Relaxed crystal structures

Ir3SbS4 (Cc), relaxed in r2SCAN+rVV10:
{"group": "Cc", "cell": {"a": 14.697, "b": 6.038, "c": 6.09, "beta": 88.77}, "sites": [["Ir", "4a", 0.062, 0.2469, 0.036], ["Ir", "4a", 0.9421, 0.747, 0.9805], ["Ir", "4a", 0.2446, 0.2357, 0.5251], ["Sb", "4a", 0.2923, 0.3726, 0.1399], ["S", "4a", 0.0998, 0.3902, 0.3937], ["S", "4a", 0.9034, 0.6062, 0.6299], ["S", "4a", 0.001, 0.9569, 0.258], ["S", "4a", 0.2016, 0.1262, 0.9054]]}

Ir3SbS4 (C2), relaxed in r2SCAN+rVV10:
{"group": "C2", "cell": {"a": 14.688, "b": 6.045, "c": 6.087, "beta": 88.71}, "sites": [["Ir", "4c", 0.0576, 0.2513, 0.7802], ["Ir", "4c", 0.062, 0.75, 0.2744], ["Ir", "4c", 0.2516, 0.2378, 0.234], ["Sb", "4c", 0.2067, 0.1212, 0.6287], ["S", "4c", 0.1025, 0.3897, 0.1274], ["S", "4c", 0.0939, 0.606, 0.6357], ["S", "2a", 0, 0.9569, 0], ["S", "2b", 0, 0.0425, 0.5], ["S", "4c", 0.2032, 0.8665, 0.1361]]}

Cu5SbS4 (Cmc21), relaxed in r2SCAN+rVV10:
{"group": "Cmc2_1", "cell": {"a": 7.053, "b": 12.117, "c": 8.152}, "sites": [["Sb", "4a", 0, 0.3305, 0.088], ["Cu", "4a", 0.5, 0.3462, 0.1643], ["Cu", "8b", 0.2288, 0.0908, 0.2932], ["Cu", "8b", 0.2604, 0.0831, -0.0254], ["S", "4a", 0, -0.0289, -0.0319], ["S", "4a", 0.5, 0.0356, 0.1548], ["S", "8b", 0.2451, 0.2801, 0.2856]]}

Ir3SbS7 (R3), relaxed in r2SCAN+rVV10:
{"group": "R3", "cell": {"a": 8.348, "c": 9.741}, "sites": [["Ir", "9b", 0.16, 0.3222, 0.327], ["Sb", "3a", 0, 0, 0.6165], ["S", "3a", 0, 0, 0.3695], ["S", "9b", 0.0255, 0.2754, 0.8606], ["S", "9b", 0.9786, 0.7313, 0.1241]]}

Ru2SbS3 (C2/m), relaxed in r2SCAN+rVV10:
{"group": "C2/m", "cell": {"a": 9.824, "b": 7.055, "c": 5.917, "beta": 93.11}, "sites": [["Ru", "4g", 0, 0.2006, 0], ["Ru", "4i", 0.2515, 0, 0.5149], ["Sb", "4i", 0.3666, 0, 0.1345], ["S", "4i", 0.1633, 0, 0.8676], ["S", "8j", 0.1049, 0.234, 0.3715]]}

Ir2SbS3 (P21), relaxed in r2SCAN+rVV10:
{"group": "P2_1", "cell": {"a": 5.901, "b": 5.884, "c": 5.909, "beta": 94.2}, "sites": [["Ir", "2a", 0.0011, 0, 0.2666], ["Ir", "2a", 0.4874, 0.4882, 0.2538], ["Sb", "2a", 0.1279, 0.1112, 0.8776], ["S", "2a", 0.1217, 0.3728, 0.3767], ["S", "2a", 0.3657, 0.6258, 0.88], ["S", "2a", 0.3678, 0.8582, 0.3866]]}
